Relaxed structures: amorphous SiO2/HfO2 with an oxide layer of 75% Tb and 25% W

Each slab has the added oxide between SiO2 below and HfO2 above. Learned potentials melted, quenched and relaxed it. DFT then relaxed only its middle, for up to 12 steps.

A slab (Hf24O111Si24Tb6W2), relaxed in r2SCAN:
167
Lattice="10.5 0 0 0 10.5 0 0 0 29" pbc="T T F"
O 8.124 0.929 5.013
O 9.106 3.44 5.213
O 7.974 6.078 5.156
O 7.489 8.835 5.23
O 5.513 0.102 5.326
O 0.269 1.223 5.285
Si 9.298 1.867 5.651
Si 7.098 10.354 5.674
O 2.879 0.58 5.825
O 4.642 2.486 5.917
Si 8.251 4.642 5.935
O 5.643 7.14 5.95
Si 7.268 7.373 5.91
O 6.774 4.021 6.135
O 1.047 9.253 6.089
Si 1.318 0.357 6.205
Si 4.408 0.924 6.209
O 4.247 4.987 6.172
O 2.831 7.26 6.269
Si 5.257 3.793 6.604
Si 4.265 6.544 6.592
Si 1.547 7.996 6.995
O 7.22 0.104 7.286
O 9.171 1.807 7.271
O 9.016 5.047 7.324
O 0.276 7.023 7.278
O 8.074 7.434 7.343
O 1.049 0.831 7.742
O 4.71 0.629 7.799
Si 9.333 6.546 7.898
O 5.75 8.758 8.103
O 5.366 3.629 8.216
O 4.401 6.579 8.214
Si 6.03 10.327 8.34
Si 10.263 1.562 8.423
O 2.059 8.61 8.403
O 2.837 3.448 8.776
Si 5.054 7.724 9.2
O 9.719 0.368 9.426
O 0.269 2.836 9.356
Si 4.338 3.682 9.43
O 9.412 6.284 9.465
O 6.493 0.512 9.711
Si 2.328 8.629 9.947
Si 1.712 3.412 9.984
O 3.947 8.685 10.088
O 6.036 7.099 10.251
O 4.314 4.93 10.363
O 1.823 7.201 10.418
O 4.731 2.365 10.537
Tb 9.082 4.464 10.637
O 1.352 9.733 10.649
O 7.348 2.973 10.694
O 1.15 4.789 10.658
Si 10.239 10.032 10.73
Si 6.342 1.707 10.813
O 9.385 8.684 11.123
O 2.343 2.638 11.254
Si 1.417 6.163 11.521
Tb 5.736 5.647 11.822
O 8.026 6.088 11.771
O 10.057 0.662 11.882
Si 9.083 7.311 12.017
Si 3.777 2.552 12.1
O 6.09 0.93 12.176
O 10.48 6.477 12.178
O 10.043 3.365 12.418
O 2.53 6.254 12.683
O 4.477 3.782 12.798
O 4.988 7.405 12.921
O 3.483 1.289 13.099
W 9.784 1.838 13.278
Tb 4.972 9.969 13.307
Si 3.499 7.273 13.532
O 8.658 7.86 13.505
O 8.158 2.007 13.778
O 3.071 8.757 13.887
O 9.596 10.255 14.215
Si 8.496 9.093 14.496
O 6.96 9.649 14.537
O 0.468 1.806 14.73
O 3.69 6.261 14.862
Tb 2.822 1.424 15.305
O 4.884 0.586 15.361
O 9.325 4.793 15.942
O 2.307 3.725 15.953
Hf 10.241 0.264 16.126
O 8.857 8.9 16.096
O 1.651 10.22 16.127
Hf 6.678 0.47 16.151
O 8.484 1.322 16.29
O 4.852 4.263 16.328
W 3.345 5.201 16.273
O 1.432 6.178 16.318
Si 10.441 5.608 16.69
Tb 8.606 3.177 17.535
Tb 1.724 8.368 17.548
O 3.723 6.829 17.559
O 9.962 6.904 17.637
O 0.194 1.793 17.694
O 6.429 1.851 17.661
O 3.312 1.905 17.836
O 6.747 9.76 17.819
O 0.174 4.536 17.991
O 6.853 7.219 18.004
O 3.562 9.52 18.029
O 10.265 9.673 17.994
O 6.796 4.377 18.12
O 3.228 4.47 18.192
Hf 8.547 8.385 18.208
Hf 5.083 3.241 18.331
Hf 1.659 3.071 18.388
Hf 5.147 8.309 18.4
O 8.599 1.674 19.381
O 1.597 6.961 19.391
Hf 3.34 0.465 19.48
Hf 10.383 0.556 19.505
Hf 6.856 0.659 19.51
Hf 6.945 5.764 19.532
Hf 10.329 5.84 19.611
Hf 3.286 5.907 19.614
O 1.619 1.734 19.838
O 5.08 1.732 19.767
O 8.67 7.049 19.769
O 8.685 4.529 19.945
O 5.037 6.989 19.853
O 1.627 9.748 19.916
O 8.502 9.682 19.895
O 5.08 4.464 19.988
O 5.197 9.675 19.967
O 1.592 4.436 20.051
O 10.362 0.347 21.638
O 3.362 0.354 21.635
O 6.862 0.354 21.637
O 3.362 5.605 21.64
O 6.861 5.606 21.642
O 10.366 5.596 21.642
O 3.363 3.079 21.835
O 6.866 3.08 21.83
O 10.364 3.071 21.832
O 3.363 8.327 21.837
O 6.862 8.328 21.835
O 10.362 8.32 21.823
Hf 1.613 4.192 22.125
Hf 5.114 4.196 22.12
Hf 8.616 4.194 22.124
Hf 1.611 9.441 22.116
Hf 5.112 9.444 22.122
Hf 8.613 9.443 22.118
Hf 3.361 1.606 23.221
Hf 6.863 1.61 23.219
Hf 10.362 1.603 23.223
Hf 3.362 6.856 23.226
Hf 6.862 6.859 23.227
Hf 10.363 6.858 23.221
O 1.611 0.311 23.588
O 5.11 0.316 23.592
O 8.611 0.313 23.59
O 5.115 2.756 23.645
O 8.613 2.755 23.65
O 1.615 5.563 23.596
O 5.111 5.565 23.594
O 8.613 5.565 23.595
O 1.607 8.005 23.648
O 8.616 8.008 23.646
O 1.61 2.753 23.653
O 5.113 8.007 23.654

A slab (Hf24O111Si24Tb6W2), relaxed in r2SCAN:
167
Lattice="10.5 0 0 0 10.5 0 0 0 30" pbc="T T F"
O 7.371 4.934 5.449
O 4.651 5.591 5.421
O 6.246 7.569 5.636
O 1.428 1.684 5.697
O 9.384 2.866 5.691
O 2.756 3.813 5.657
Si 6.162 5.963 5.938
O 9.777 0.232 5.961
O 4.251 1.66 6.123
Si 3.29 5.213 6.24
Si 10.389 1.69 6.265
Si 2.782 2.344 6.345
O 6.855 2.518 6.301
Si 8.045 3.649 6.278
O 2.093 6.323 6.252
O 6.211 10.37 6.262
O 8.3 8.687 6.409
O 0.492 8.458 6.599
Si 6.706 8.83 6.582
Si 5.757 1.38 6.736
Si 9.676 9.382 6.845
Si 1.117 7.121 7.291
O 6.214 5.723 7.544
O 8.59 4.231 7.717
O 3.717 4.89 7.77
O 10.267 6.33 7.777
O 10.495 1.789 7.896
O 2.528 2.356 7.964
O 6.161 8.542 8.079
O 5.701 1.542 8.349
O 9.468 9.701 8.415
Si 9.78 4.975 8.543
O 0.676 4.146 8.581
Si 5.046 5.304 8.576
O 2.06 7.514 8.562
Si 1.121 2.605 8.738
O 5.646 4.072 9.389
O 4.815 6.643 9.486
Si 5.958 7.814 9.493
Si 5.71 2.476 9.669
O 7.312 7.019 9.976
Si 9.701 9.696 10.029
O 9.329 5.1 10.062
Si 1.901 8.058 10.087
O 1.269 2.328 10.335
O 0.465 8.731 10.26
O 2.957 9.323 10.288
O 4.321 2.283 10.523
O 9.71 0.67 10.563
O 6.903 2.056 10.597
O 5.517 8.967 10.568
O 8.58 8.932 11.005
O 2.115 6.906 11.173
Si 8.077 7.452 11.334
Si 4.166 9.433 11.325
Si 9.632 4.899 11.63
Tb 8.487 1.77 11.903
Si 1.21 2.754 11.899
O 0.674 4.335 11.962
Si 4.147 1.964 12.07
O 9.313 6.517 12.06
O 4.339 0.344 12.186
O 8.649 3.9 12.329
O 2.716 2.595 12.506
O 6.912 7.366 12.458
O 3.855 8.515 12.626
O 0.33 1.794 12.896
Tb 3.032 6.499 13.042
O 5.158 2.649 13.198
O 0.001 9.323 13.358
O 7.379 1.25 13.733
Si 6.564 7.713 13.991
O 3.758 4.746 14.233
Tb 10.076 7.432 14.163
O 6.477 9.334 14.167
Hf 0.631 0.321 14.327
O 5.058 7.293 14.435
Hf 4.32 9.334 14.475
O 2.605 10.379 14.537
O 1.618 6.851 14.571
W 4.992 3.66 14.773
O 7.81 7.156 14.846
O 9.108 0.298 15.33
O 5.169 0.518 15.313
W 7.101 0.554 15.328
O 6.335 4.65 15.333
O 1.309 1.505 15.999
O 9.836 5.959 16.107
O 4.251 2.884 16.198
O 0.316 8.866 16.201
O 6.981 2.045 16.34
O 3.816 8.952 16.457
Hf 7.935 6.183 16.643
Tb 3.416 0.787 16.716
Tb 1.22 6.862 16.828
O 7.304 9.782 16.773
Hf 9.349 9.828 17.131
O 3.269 5.995 17.415
Si 0.817 1.837 17.494
O 6.195 7.136 17.598
O 8.732 7.763 17.671
O 9.822 1.303 17.786
O 7.842 4.527 17.776
O 1.12 3.387 17.868
Hf 4.222 7.662 17.88
Hf 6.37 3.053 18.119
O 1.835 0.886 18.401
O 5.053 1.335 18.493
O 4.912 4.164 18.752
Hf 7.185 8.468 18.842
O 0.99 5.75 18.89
Tb 9.755 4.095 18.961
Hf 2.959 4.447 19.001
O 2.505 8.057 18.981
O 8.55 9.945 19.058
O 5.219 9.047 19.204
O 7.62 2.547 19.533
Hf 5.004 0.32 20.158
O 2.705 2.882 20.16
O 7.646 7.077 20.189
Hf 8.729 1.022 20.336
O 10.281 2.455 20.256
Hf 1.572 6.991 20.328
Hf 1.531 1.341 20.439
O 3.03 5.587 20.649
O 10.232 7.821 20.72
O 9.753 5.333 20.831
O 3.178 0.054 20.875
O 6.846 0.066 20.895
O 10.41 0.053 20.942
Si 9.033 6.802 20.923
O 1.53 1.278 22.524
O 5.024 1.276 22.518
O 8.533 1.279 22.516
O 1.53 6.526 22.521
O 5.027 6.527 22.52
O 8.531 6.53 22.518
O 1.528 4.004 22.714
O 5.025 4.006 22.709
O 8.527 4.008 22.711
O 1.53 9.253 22.712
O 5.026 9.255 22.716
O 8.53 9.259 22.712
Hf 3.276 5.125 23.005
Hf 6.777 5.124 23.004
Hf 10.277 5.124 23.004
Hf 3.278 10.374 23.009
Hf 6.778 10.373 23.003
Hf 10.281 10.375 23.005
Hf 1.527 2.54 24.106
Hf 5.026 2.539 24.099
Hf 8.527 2.538 24.099
Hf 1.528 7.789 24.104
Hf 5.028 7.788 24.104
Hf 8.529 7.791 24.1
O 6.779 1.249 24.469
O 10.278 1.25 24.476
O 3.279 1.251 24.478
O 3.278 3.692 24.532
O 6.775 3.689 24.525
O 10.275 3.691 24.529
O 3.277 6.499 24.476
O 6.779 6.5 24.472
O 10.278 6.501 24.472
O 3.276 8.941 24.536
O 6.778 8.94 24.529
O 10.278 8.942 24.53

A slab (Hf24O111Si24Tb6W2), relaxed in r2SCAN:
167
Lattice="10.5 0 0 0 10.5 0 0 0 30" pbc="T T F"
O 0.847 8.879 5.347
O 0.932 1.259 5.563
O 0.265 6.257 5.674
O 2.784 7.264 5.689
Si 1.23 7.497 6.117
Si 0.783 10.255 6.198
O 1.045 3.868 6.268
O 8.918 4.305 6.336
O 5.348 8.243 6.3
O 4.71 5.647 6.427
Si 4.135 7.156 6.546
Si 10.377 4.962 6.581
Si 1.398 2.364 6.692
O 9.794 10.191 6.795
O 8.168 1.87 6.918
O 2.973 2.084 6.993
O 4.761 0.127 7.084
O 6.418 3.913 7.114
O 2.071 10.156 7.217
Si 7.937 3.423 7.291
O 7.31 9.97 7.299
Si 5.804 9.42 7.368
Si 8.584 0.428 7.542
Si 3.33 0.616 7.623
Si 5.347 4.935 7.743
O 1.03 7.616 7.747
O 0.608 2.029 8.073
O 10.328 5.417 8.143
O 3.703 7.353 8.105
O 4.253 4.157 8.652
O 5.888 6.121 8.765
O 8.192 3.64 8.865
Si 0.256 6.779 8.912
O 5.713 8.797 8.871
O 9.165 0.664 9.063
O 3.46 0.611 9.23
Si 4.938 7.411 9.162
Si 0.127 1.34 9.457
O 9.772 8.024 9.49
O 2.01 3.942 10.081
O 1.292 6.47 10.096
O 0.628 10.399 10.086
Si 3.674 3.983 10.159
Si 9.746 9.482 10.194
Si 8.982 3.61 10.329
O 10.128 2.428 10.493
O 5.771 0.42 10.586
Si 4.267 0.919 10.621
O 9.946 4.881 10.629
O 4.29 2.571 10.682
O 4.558 7.328 10.691
Si 1.068 5.039 10.842
O 8.722 9.665 11.338
O 4.069 4.882 11.402
O 7.929 3.445 11.509
O 3.433 0.618 11.957
Si 4.69 7.42 12.301
Tb 6.801 10.262 12.347
O 1.378 5.183 12.395
O 5.023 8.958 12.595
O 3.139 7.266 12.927
O 6.52 1.865 13.017
Tb 4.511 3.263 12.957
Si 7.557 3.116 13.085
O 5.839 6.636 13.108
O 6.472 4.287 13.531
Si 2.343 5.883 13.498
Tb 3.112 9.768 13.636
O 8.71 3.082 14.147
O 3.51 4.949 14.075
O 1.044 10.443 14.066
Si 6.579 5.776 14.313
O 7.486 9.52 14.538
O 3.58 2.114 14.601
O 8.101 6.163 14.624
O 1.444 6.28 14.764
O 4.936 10.275 14.821
Si 0.441 0.742 15.292
O 1.125 2.24 15.525
O 5.677 5.638 15.625
O 9.431 0.83 15.746
O 2.925 8.548 15.67
Tb 9.966 6.269 15.758
W 6.301 9.81 15.797
W 2.887 2.381 16.237
Tb 3.683 6.199 16.152
Tb 8.658 2.726 16.327
O 5.801 8.229 16.547
O 1.191 0.063 16.653
O 6.589 0.921 16.653
O 3.427 4.023 16.652
O 10.189 4.359 16.69
O 0.496 8.023 16.734
Si 1.784 9.017 16.666
O 3.751 1.113 17.077
O 1.808 2.599 18.192
O 7.27 3.045 18.18
O 1.809 6.058 18.292
O 4.512 6.165 18.336
O 2.197 9.055 18.25
O 7.219 9.548 18.324
O 9.793 2.438 18.407
O 7.056 6.144 18.438
O 9.765 6.219 18.445
Hf 5.801 0.894 18.631
Hf 0.538 4.369 18.561
O 4.737 9.654 18.579
Hf 0.538 0.871 18.718
O 4.796 2.704 18.73
Hf 5.944 7.905 18.699
O 10.047 9.595 18.683
Hf 5.904 4.473 18.838
Hf 0.579 7.745 18.887
Hf 3.201 2.584 19.948
Hf 8.428 2.683 19.947
Hf 3.165 6.07 19.94
Hf 8.456 9.643 19.949
O 2.059 0.76 19.986
O 7.282 0.966 20.005
Hf 8.411 6.155 19.983
Hf 3.302 9.528 19.986
O 2.065 4.29 20.087
O 7.303 7.911 20.236
O 9.824 4.35 20.278
O 7.258 4.396 20.333
O 2.031 7.777 20.33
O 4.532 0.838 20.434
O 9.81 0.934 20.43
O 4.574 4.497 20.433
O 4.595 7.822 20.368
O 9.778 7.821 20.473
O 3.416 2.624 22.085
O 8.663 2.622 22.081
O 3.411 6.115 22.087
O 8.66 6.115 22.089
O 3.414 9.614 22.088
O 8.663 9.612 22.087
O 0.689 2.618 22.282
O 5.94 2.617 22.277
O 0.686 6.117 22.29
O 5.937 6.116 22.284
O 0.688 9.615 22.285
O 5.938 9.616 22.282
Hf 4.826 0.867 22.571
Hf 10.077 0.867 22.569
Hf 4.823 4.366 22.57
Hf 10.073 4.366 22.574
Hf 4.823 7.864 22.571
Hf 10.074 7.866 22.577
Hf 2.161 2.617 23.669
Hf 7.41 2.617 23.666
Hf 2.16 6.115 23.674
Hf 7.408 6.115 23.672
Hf 2.159 9.615 23.672
Hf 7.409 9.615 23.67
O 3.454 0.868 24.041
O 8.702 0.869 24.036
O 3.452 4.366 24.044
O 8.702 4.365 24.046
O 3.451 7.865 24.042
O 8.701 7.866 24.047
O 1.014 0.867 24.095
O 6.263 0.868 24.095
O 1.011 4.365 24.101
O 6.261 4.365 24.095
O 1.011 7.868 24.105
O 6.261 7.867 24.098
